Relaxed structures: Immm Rb2PtS2(011) on I-42m Cu2CdSiTe4(103)

3 cells of Rb2PtS2(011) on 1 of Cu2CdSiTe4(103), with [11-1] along [010]; the film is strained by +4.2% and −3.8% in the plane and +0.3% along its normal. The learned potential PET-MAD placed the film on the substrate, for up to three pairs of terminations. DFT then relaxed up to 6 Å on each side of the interface, with the rest of the substrate held and the rest of the film rigid, and the same atoms of each slab alone.

The interface (7 Cd, 14 Cu, 12 Pt, 24 Rb, 24 S, 7 Si and 28 Te atoms), relaxed in r2SCAN+rVV10:
116
Lattice="6.1193 0 0 -3.0596 10.9083 0 0 0 60.48" pbc="T T F"
Te 1.325 1.288 7.408
Te -1.546 8.078 8.205
Si -2.596 10.256 8.528
Te 4.889 4.119 9.035
Cu 3.477 6.166 9.42
Cd 3.125 1.987 9.499
Te 1.569 10.469 10.04
Cu -0.15 8.532 10.319
Te 1.353 6.479 10.684
Si 0.002 4.386 11.206
Te 1.43 2.363 11.773
Cu -0.011 0.261 12.028
Te -1.43 9.24 12.434
Cd 3.06 6.979 12.866
Te 4.714 4.727 13.311
Cu 3.06 2.813 13.692
Te 4.465 0.688 13.939
Si 0 9.554 14.519
Te 1.405 7.512 15.099
Cu 0 5.387 15.346
Te 1.655 3.472 15.727
Cd 0 1.22 16.172
Te -1.405 9.876 16.617
Cu 3.06 7.962 16.999
Te 4.465 5.837 17.246
Si 3.06 3.795 17.825
Te 4.465 1.753 18.405
Cu 0 10.536 18.652
Te 1.655 8.621 19.034
Cd 0 6.369 19.479
Te 1.655 4.117 19.923
Cu 0 2.202 20.305
Te 1.405 0.077 20.552
Si 3.06 8.944 21.132
Te -1.655 6.902 21.711
Cu 3.06 4.777 21.958
Te 4.714 2.862 22.34
Cd 3.06 0.61 22.785
Te 1.655 9.266 23.23
Cu 0 7.351 23.611
Te 1.405 5.227 23.858
Si 0 3.185 24.438
Te 1.414 1.151 24.995
Cu 3.047 9.943 25.292
Te -1.418 7.986 25.619
Cd 3.051 5.733 26.135
Te 4.68 3.45 26.542
Cu 2.809 1.63 27.086
Te 1.327 10.441 27.136
Si 0.029 8.297 27.693
Cu 0.478 3.982 28.066
Te 1.443 6.292 28.439
Cd 0.583 0.154 28.62
Te 1.904 2.405 29.337
Te -1.398 8.722 29.691
Cu 2.706 7.311 30.411
Rb 4.783 2.867 31.739
Rb 0.702 10.281 32.004
Rb -0.343 6.363 32.094
S 0.631 0.291 32.562
S 1.665 3.897 32.595
S 2.574 7.551 32.593
Pt -2.121 9.138 33.746
Pt 1.99 1.851 33.784
Pt 2.972 5.472 33.782
S 3.352 3.44 34.957
S -1.786 7.081 34.98
S -0.782 10.675 34.972
Rb 5.323 0.84 35.574
Rb 0.245 4.456 35.618
Rb 1.257 8.105 35.624
Rb 2.549 1.707 37.775
Rb 3.569 5.343 37.775
Rb -1.531 8.979 37.775
S -0.528 2.72 38.38
S 0.491 6.357 38.38
S 1.511 9.993 38.38
Pt 5.913 0.655 39.594
Pt 0.814 4.291 39.594
Pt 1.833 7.927 39.594
S 1.141 2.224 40.801
S 2.161 5.86 40.801
S 3.181 9.496 40.801
Rb 4.184 3.228 41.413
Rb -0.916 6.864 41.413
Rb 0.104 10.5 41.413
Rb 0.411 0.417 43.628
Rb 1.431 4.053 43.628
Rb 2.45 7.689 43.628
S 3.453 1.43 44.232
S 4.473 5.066 44.232
S -0.627 8.702 44.232
Pt 4.795 3.001 45.446
Pt -0.305 6.637 45.446
Pt 0.715 10.273 45.446
S 5.122 0.934 46.654
S 0.023 4.57 46.654
S 1.043 8.206 46.654
Rb 2.046 1.937 47.265
Rb 3.066 5.573 47.265
Rb -2.034 9.209 47.265
Rb -0.719 2.809 49.439
Rb 0.301 6.445 49.439
Rb 1.321 10.081 49.439
S 1.303 0.206 50.08
S 2.323 3.843 50.08
S 3.343 7.479 50.08
Pt 2.663 1.78 51.278
Pt 3.683 5.416 51.278
Pt -1.417 9.052 51.278
S 3.989 3.359 52.493
S -1.11 6.995 52.493
S -0.09 10.632 52.493
Rb -0.146 0.793 53.053
Rb 0.873 4.429 53.053
Rb 1.893 8.065 53.053

The strained slab of Immm Rb2PtS2(011) alone (12 Pt, 24 Rb and 24 S atoms), relaxed in r2SCAN+rVV10:
60
Lattice="6.1193 0 0 -3.0596 10.9083 0 0 0 34.56" pbc="T T F"
Rb 4.765 2.833 6.8
Rb -0.332 6.472 6.801
Rb 0.689 10.107 6.805
S 0.636 0.268 7.295
S 1.655 3.905 7.295
S 2.676 7.54 7.295
Pt 1.964 1.851 8.521
Pt 2.984 5.486 8.521
Pt -2.115 9.123 8.521
S 3.316 3.429 9.729
S -1.784 7.065 9.729
S -0.764 10.701 9.73
Rb 5.344 0.825 10.364
Rb 0.245 4.46 10.364
Rb 1.265 8.095 10.366
Rb 2.553 1.705 12.535
Rb 3.573 5.341 12.535
Rb -1.526 8.977 12.535
S -0.524 2.719 13.14
S 0.496 6.355 13.14
S 1.516 9.991 13.14
Pt 5.918 0.654 14.354
Pt 0.818 4.29 14.354
Pt 1.838 7.926 14.354
S 1.146 2.222 15.561
S 2.166 5.859 15.561
S 3.186 9.495 15.561
Rb 4.189 3.226 16.173
Rb -0.911 6.862 16.173
Rb 0.109 10.498 16.173
Rb 0.415 0.415 18.388
Rb 1.435 4.051 18.388
Rb 2.455 7.687 18.388
S 3.457 1.429 18.992
S 4.477 5.065 18.992
S -0.622 8.701 18.992
Pt 4.799 2.999 20.206
Pt -0.3 6.636 20.206
Pt 0.72 10.272 20.206
S 5.127 0.932 21.413
S 0.028 4.568 21.413
S 1.048 8.204 21.413
Rb 2.05 1.936 22.025
Rb 3.07 5.572 22.025
Rb -2.029 9.208 22.025
Rb -0.715 2.807 24.199
Rb 0.305 6.443 24.199
Rb 1.325 10.079 24.199
S 1.308 0.205 24.84
S 2.327 3.841 24.84
S 3.347 7.477 24.84
Pt 2.668 1.778 26.038
Pt 3.688 5.414 26.038
Pt -1.412 9.05 26.038
S 3.994 3.358 27.253
S -1.105 6.994 27.253
S -0.086 10.63 27.253
Rb -0.142 0.791 27.813
Rb 0.878 4.427 27.813
Rb 1.898 8.063 27.813

The interface (7 Cd, 14 Cu, 12 Pt, 24 Rb, 24 S, 7 Si and 28 Te atoms), relaxed in r2SCAN+rVV10:
116
Lattice="6.1193 0 0 -3.0596 10.9083 0 0 0 60.48" pbc="T T F"
Te 1.864 9.745 7.442
Te 2.077 5.225 7.852
Cu 3.164 0.31 8.237
Cd 0.611 7.434 8.572
Te 1.204 1.507 9.018
Cu 0.483 4.099 9.315
Si 3.13 10.191 9.571
Te -1.685 8.062 10.134
Cu 2.776 5.985 10.187
Te 4.625 4.168 10.823
Cd 3.063 1.815 11.169
Te 1.655 10.467 11.651
Cu -0.02 8.546 12.016
Te 1.409 6.438 12.315
Si 0 4.405 12.866
Te 1.405 2.363 13.445
Cu 0 0.238 13.692
Te -1.405 9.231 14.074
Cd 3.06 6.979 14.519
Te 4.714 4.727 14.964
Cu 3.06 2.813 15.345
Te 4.465 0.688 15.592
Si 0 9.554 16.172
Te 1.405 7.512 16.752
Cu 0 5.387 16.999
Te 1.655 3.472 17.38
Cd 0 1.22 17.825
Te -1.405 9.876 18.27
Cu 3.06 7.962 18.652
Te 4.465 5.837 18.899
Si 3.06 3.795 19.478
Te 4.465 1.753 20.058
Cu 0 10.536 20.305
Te 1.655 8.621 20.687
Cd 0 6.369 21.132
Te 1.655 4.117 21.576
Cu 0 2.202 21.958
Te 1.405 0.077 22.205
Si 3.06 8.944 22.785
Te -1.655 6.902 23.364
Cu 3.06 4.777 23.611
Te 4.714 2.862 23.993
Cd 3.041 0.613 24.463
Te 1.637 9.255 24.885
Cu -0.063 7.358 25.282
Te 1.417 5.25 25.507
Si 0.026 3.193 26.091
Te 1.289 1.034 26.664
Cu 2.696 9.868 27.22
Te -1.294 8.204 27.369
Cd 3.283 5.734 27.614
Cu 3.354 1.504 27.968
Te 4.849 3.528 28.227
Si 1.072 8.466 28.353
Te 1.41 10.696 29.407
Te 1.877 6.631 29.849
Rb -1.087 7.938 31.707
Rb 1.052 0.634 31.78
Rb -0.092 4.242 31.844
S 4.103 1.671 32.551
S 3.051 5.341 32.575
S 2.051 8.973 32.619
Pt 2.705 3.26 33.712
Pt 1.696 6.906 33.781
Pt 0.681 10.536 33.772
S 2.36 1.221 34.917
S 1.345 4.812 34.931
S 0.328 8.473 34.939
Rb 5.459 2.233 35.558
Rb 4.452 5.882 35.557
Rb 3.443 9.52 35.563
Rb 2.128 3.115 37.737
Rb 1.108 6.751 37.737
Rb 0.088 10.387 37.737
S 0.106 0.492 38.342
S -0.914 4.128 38.342
S -1.934 7.765 38.342
Pt 4.883 2.063 39.556
Pt 3.863 5.699 39.556
Pt 2.843 9.335 39.556
S 3.536 3.632 40.763
S 2.516 7.268 40.763
S 1.496 10.904 40.763
Rb 1.513 0.999 41.375
Rb 0.493 4.635 41.375
Rb -0.527 8.271 41.375
Rb 4.266 1.824 43.59
Rb 3.246 5.461 43.59
Rb 2.226 9.097 43.59
S 1.224 2.838 44.195
S 0.204 6.474 44.195
S -0.816 10.11 44.195
Pt 0.902 0.773 45.409
Pt -0.118 4.409 45.409
Pt -1.138 8.045 45.409
S -0.445 2.341 46.616
S -1.465 5.978 46.616
S -2.485 9.614 46.616
Rb 2.631 3.345 47.227
Rb 1.611 6.981 47.227
Rb 0.591 10.617 47.227
Rb 0.297 0.58 49.401
Rb -0.723 4.216 49.401
Rb -1.743 7.852 49.401
S 3.374 1.614 50.042
S 2.354 5.25 50.042
S 1.334 8.886 50.042
Pt 2.014 3.187 51.24
Pt 0.994 6.824 51.24
Pt -0.026 10.46 51.24
S 1.708 1.131 52.455
S 0.688 4.767 52.455
S -0.332 8.403 52.455
Rb 4.823 2.201 53.015
Rb 3.803 5.837 53.015
Rb 2.784 9.473 53.015
